Relaxed structures from a DFT study of CH3N(C)CH2 adsorbed on Mo(110)

They can include metastable forms and reference structures, such as a clean host or a free molecule. Learned potentials proposed many of the starting structures, and made any amorphous part.

A slab (C3H5Mo64N), relaxed in rev-vdW-DF2 with the first 32 atoms held:
73
Lattice="10.9074 0 0 -3.6358 10.2836 0 0 0 25" pbc="T T F"
Mo 0 0 6
Mo 2.727 0 6
Mo 5.454 0 6
Mo 8.181 0 6
Mo -0.909 2.571 6
Mo 1.818 2.571 6
Mo 4.545 2.571 6
Mo 7.272 2.571 6
Mo -1.818 5.142 6
Mo 0.909 5.142 6
Mo 3.636 5.142 6
Mo 6.363 5.142 6
Mo -2.727 7.713 6
Mo 0 7.713 6
Mo 2.727 7.713 6
Mo 5.454 7.713 6
Mo 0.909 1.285 8.226
Mo 3.636 1.285 8.226
Mo 6.363 1.285 8.226
Mo 9.089 1.285 8.226
Mo 0 3.856 8.226
Mo 2.727 3.856 8.226
Mo 5.454 3.856 8.226
Mo 8.181 3.856 8.226
Mo -0.909 6.427 8.226
Mo 1.818 6.427 8.226
Mo 4.545 6.427 8.226
Mo 7.272 6.427 8.226
Mo -1.818 8.998 8.226
Mo 0.909 8.998 8.226
Mo 3.636 8.998 8.226
Mo 6.363 8.998 8.226
Mo 4.534 2.539 10.428
Mo 0.913 5.142 10.448
Mo -2.714 7.718 10.448
Mo 5.454 0 10.46
Mo 8.18 0.001 10.457
Mo 1.818 2.567 10.459
Mo 7.258 2.564 10.48
Mo 9.994 2.569 10.453
Mo 3.639 5.126 10.475
Mo 6.356 5.135 10.471
Mo 9.085 5.146 10.466
Mo 0.007 7.711 10.467
Mo 2.725 7.714 10.45
Mo 5.464 7.706 10.473
Mo -0.915 10.274 10.468
Mo 7.268 10.282 10.464
Mo 0.914 1.28 12.599
Mo 3.664 1.295 12.594
Mo 6.364 1.316 12.611
Mo 9.101 1.283 12.621
Mo 0.03 3.839 12.603
Mo 2.713 3.849 12.585
Mo 8.291 3.81 12.644
Mo -0.862 6.415 12.603
Mo 1.78 6.426 12.62
Mo -1.82 9.009 12.591
Mo 0.915 9 12.604
Mo 3.635 8.999 12.609
Mo 6.359 9.017 12.588
Mo 5.47 3.876 12.684
Mo 7.292 6.406 12.685
Mo 4.438 6.489 12.661
C 5.758 5.461 13.953
C 8.083 5.314 14.533
H 8.008 4.201 14.747
N 6.808 5.967 14.748
H -2.028 5.742 15.158
H 5.731 7.511 15.652
C 6.591 6.87 15.883
H 7.486 7.491 16.029
H 6.388 6.28 16.791

A slab (C3H5Mo64N), relaxed in rev-vdW-DF2 with the first 32 atoms held:
73
Lattice="10.9074 0 0 -3.6358 10.2836 0 0 0 25" pbc="T T F"
Mo 0 0 6
Mo 2.727 0 6
Mo 5.454 0 6
Mo 8.181 0 6
Mo -0.909 2.571 6
Mo 1.818 2.571 6
Mo 4.545 2.571 6
Mo 7.272 2.571 6
Mo -1.818 5.142 6
Mo 0.909 5.142 6
Mo 3.636 5.142 6
Mo 6.363 5.142 6
Mo -2.727 7.713 6
Mo 0 7.713 6
Mo 2.727 7.713 6
Mo 5.454 7.713 6
Mo 0.909 1.285 8.226
Mo 3.636 1.285 8.226
Mo 6.363 1.285 8.226
Mo 9.089 1.285 8.226
Mo 0 3.856 8.226
Mo 2.727 3.856 8.226
Mo 5.454 3.856 8.226
Mo 8.181 3.856 8.226
Mo -0.909 6.427 8.226
Mo 1.818 6.427 8.226
Mo 4.545 6.427 8.226
Mo 7.272 6.427 8.226
Mo -1.818 8.998 8.226
Mo 0.909 8.998 8.226
Mo 3.636 8.998 8.226
Mo 6.363 8.998 8.226
Mo 9.992 2.544 10.435
Mo 0.028 7.732 10.445
Mo 2.751 7.718 10.444
Mo 2.726 0.003 10.453
Mo 5.456 0.003 10.468
Mo 1.817 2.573 10.463
Mo 4.544 2.578 10.465
Mo 7.269 2.556 10.452
Mo 6.375 5.138 10.48
Mo 9.089 5.119 10.468
Mo 0.908 5.154 10.477
Mo 3.632 5.152 10.481
Mo 5.458 7.707 10.465
Mo 8.17 7.718 10.453
Mo 4.546 10.275 10.47
Mo 7.271 10.279 10.452
Mo 0.925 1.259 12.616
Mo 3.644 1.29 12.607
Mo 6.385 1.293 12.599
Mo 9.105 1.303 12.587
Mo 0.065 3.799 12.629
Mo 2.787 3.805 12.632
Mo 5.457 3.857 12.611
Mo 4.543 6.402 12.62
Mo -0.986 6.532 12.593
Mo -1.847 9.05 12.597
Mo 0.915 8.994 12.585
Mo 3.621 8.959 12.597
Mo 6.365 8.982 12.607
Mo 8.225 3.879 12.661
Mo 1.765 6.386 12.706
Mo 7.24 6.436 12.652
C 0.269 5.399 13.943
C 8.736 5.433 14.439
H 8.729 4.324 14.706
N -0.819 5.976 14.668
H 8.023 5.942 15.111
H 0.347 7.391 15.669
C -0.598 6.856 15.824
H -1.421 7.58 15.902
H -0.539 6.248 16.741

A slab (C3H5Mo64N), relaxed in rev-vdW-DF2 with the first 32 atoms held:
73
Lattice="10.9074 0 0 -3.6358 10.2836 0 0 0 25" pbc="T T F"
Mo 0 0 6
Mo 2.727 0 6
Mo 5.454 0 6
Mo 8.181 0 6
Mo -0.909 2.571 6
Mo 1.818 2.571 6
Mo 4.545 2.571 6
Mo 7.272 2.571 6
Mo -1.818 5.142 6
Mo 0.909 5.142 6
Mo 3.636 5.142 6
Mo 6.363 5.142 6
Mo -2.727 7.713 6
Mo 0 7.713 6
Mo 2.727 7.713 6
Mo 5.454 7.713 6
Mo 0.909 1.285 8.226
Mo 3.636 1.285 8.226
Mo 6.363 1.285 8.226
Mo 9.089 1.285 8.226
Mo 0 3.856 8.226
Mo 2.727 3.856 8.226
Mo 5.454 3.856 8.226
Mo 8.181 3.856 8.226
Mo -0.909 6.427 8.226
Mo 1.818 6.427 8.226
Mo 4.545 6.427 8.226
Mo 7.272 6.427 8.226
Mo -1.818 8.998 8.226
Mo 0.909 8.998 8.226
Mo 3.636 8.998 8.226
Mo 6.363 8.998 8.226
Mo 0.93 5.169 10.432
Mo 4.51 10.248 10.41
Mo 2.712 0.011 10.464
Mo 5.445 0.006 10.456
Mo 1.81 2.592 10.499
Mo 4.543 2.58 10.467
Mo 7.282 2.562 10.481
Mo 9.997 2.561 10.45
Mo -1.811 5.132 10.469
Mo 3.655 5.143 10.463
Mo 6.381 5.127 10.476
Mo -0.005 7.724 10.451
Mo 2.724 7.715 10.461
Mo 5.458 7.7 10.465
Mo 8.179 7.711 10.454
Mo 7.254 10.278 10.459
Mo 9.055 1.218 12.624
Mo 3.672 1.266 12.608
Mo 6.349 1.296 12.61
Mo 5.453 3.85 12.609
Mo 0.068 4.013 12.643
Mo 4.55 6.416 12.602
Mo 7.297 6.406 12.602
Mo -0.921 6.49 12.603
Mo 1.831 6.47 12.57
Mo -1.818 9.012 12.609
Mo 0.903 9.018 12.605
Mo 3.646 9.013 12.581
Mo 6.359 8.992 12.596
Mo 0.953 1.278 12.681
Mo 2.723 3.809 12.681
Mo 8.249 3.856 12.668
C -0.673 2.383 13.812
C 1.19 3.546 14.583
N 0.451 2.262 14.673
H 2.243 3.415 14.937
H 0.72 4.312 15.228
H -0.2 0.642 15.838
C 0.36 1.577 15.971
H 1.376 1.355 16.326
H -0.158 2.224 16.699

A slab (C3H5Mo64N), relaxed in rev-vdW-DF2 with the first 32 atoms held:
73
Lattice="10.9074 0 0 -3.6358 10.2836 0 0 0 25" pbc="T T F"
Mo 0 0 6
Mo 2.727 0 6
Mo 5.454 0 6
Mo 8.181 0 6
Mo -0.909 2.571 6
Mo 1.818 2.571 6
Mo 4.545 2.571 6
Mo 7.272 2.571 6
Mo -1.818 5.142 6
Mo 0.909 5.142 6
Mo 3.636 5.142 6
Mo 6.363 5.142 6
Mo -2.727 7.713 6
Mo 0 7.713 6
Mo 2.727 7.713 6
Mo 5.454 7.713 6
Mo 0.909 1.285 8.226
Mo 3.636 1.285 8.226
Mo 6.363 1.285 8.226
Mo 9.089 1.285 8.226
Mo 0 3.856 8.226
Mo 2.727 3.856 8.226
Mo 5.454 3.856 8.226
Mo 8.181 3.856 8.226
Mo -0.909 6.427 8.226
Mo 1.818 6.427 8.226
Mo 4.545 6.427 8.226
Mo 7.272 6.427 8.226
Mo -1.818 8.998 8.226
Mo 0.909 8.998 8.226
Mo 3.636 8.998 8.226
Mo 6.363 8.998 8.226
Mo -0.002 0.004 10.446
Mo 5.48 0.014 10.432
Mo -0.904 2.563 10.447
Mo 9.078 5.12 10.434
Mo 2.745 0.005 10.476
Mo 8.181 -0.001 10.458
Mo 1.821 2.574 10.45
Mo 4.547 2.576 10.471
Mo 7.275 2.575 10.475
Mo 0.9 5.143 10.464
Mo 3.637 5.148 10.453
Mo 6.357 5.145 10.468
Mo -2.718 7.698 10.479
Mo 0.005 7.727 10.475
Mo 2.72 7.727 10.483
Mo 5.455 7.707 10.461
Mo 6.354 1.248 12.602
Mo 0.88 1.336 12.606
Mo 3.655 1.292 12.578
Mo 9.093 1.268 12.607
Mo 0.026 3.824 12.602
Mo 8.195 3.811 12.572
Mo 2.729 3.867 12.619
Mo 5.453 3.877 12.596
Mo 1.904 6.363 12.588
Mo 4.595 6.427 12.62
Mo 3.59 8.994 12.613
Mo 6.375 9.012 12.595
Mo -1.88 9.088 12.633
Mo -0.894 6.354 12.686
Mo 7.296 6.487 12.66
Mo 0.88 8.936 12.737
C -0.567 8.117 13.972
C -2.197 6.412 14.637
N -0.858 6.981 14.759
H 7.916 7.155 14.891
H 8.635 5.506 15.248
H 1.055 6.806 15.587
C 0.02 6.553 15.856
H -0.072 5.469 16
H -0.262 7.085 16.78

A slab (C3H5Mo64N), relaxed in rev-vdW-DF2 with the first 32 atoms held:
73
Lattice="10.9074 0 0 -3.6358 10.2836 0 0 0 25" pbc="T T F"
Mo 0 0 6
Mo 2.727 0 6
Mo 5.454 0 6
Mo 8.181 0 6
Mo -0.909 2.571 6
Mo 1.818 2.571 6
Mo 4.545 2.571 6
Mo 7.272 2.571 6
Mo -1.818 5.142 6
Mo 0.909 5.142 6
Mo 3.636 5.142 6
Mo 6.363 5.142 6
Mo -2.727 7.713 6
Mo 0 7.713 6
Mo 2.727 7.713 6
Mo 5.454 7.713 6
Mo 0.909 1.285 8.226
Mo 3.636 1.285 8.226
Mo 6.363 1.285 8.226
Mo 9.089 1.285 8.226
Mo 0 3.856 8.226
Mo 2.727 3.856 8.226
Mo 5.454 3.856 8.226
Mo 8.181 3.856 8.226
Mo -0.909 6.427 8.226
Mo 1.818 6.427 8.226
Mo 4.545 6.427 8.226
Mo 7.272 6.427 8.226
Mo -1.818 8.998 8.226
Mo 0.909 8.998 8.226
Mo 3.636 8.998 8.226
Mo 6.363 8.998 8.226
Mo 0.004 0.001 10.449
Mo 7.281 2.604 10.431
Mo -0.015 7.698 10.438
Mo 5.447 0.014 10.473
Mo 8.182 0.014 10.477
Mo -0.906 2.572 10.465
Mo 1.831 2.567 10.454
Mo 4.555 2.578 10.46
Mo -1.813 5.147 10.466
Mo 0.911 5.144 10.465
Mo 3.637 5.143 10.455
Mo 6.364 5.143 10.461
Mo 2.716 7.726 10.477
Mo 5.457 7.713 10.453
Mo 8.179 7.715 10.463
Mo -0.902 10.276 10.468
Mo 0.93 1.269 12.6
Mo 6.361 1.274 12.648
Mo 9.107 1.289 12.584
Mo 2.748 3.839 12.604
Mo 5.459 3.845 12.6
Mo -0.009 3.868 12.592
Mo 8.169 3.851 12.598
Mo -0.908 6.426 12.602
Mo 1.807 6.435 12.584
Mo 4.542 6.427 12.61
Mo 7.269 6.417 12.598
Mo -1.846 8.982 12.587
Mo 6.386 9.001 12.616
Mo 3.739 8.924 12.685
Mo 0.917 9.017 12.671
Mo 3.542 1.333 12.752
C 2.428 9.964 13.93
N 1.302 9.748 14.743
C 4.065 0.656 14.837
H 3.143 0.374 15.371
H 4.582 1.451 15.404
H 2.047 8.021 15.692
C 1.408 8.882 15.93
H 0.405 8.534 16.209
H 1.848 9.455 16.762
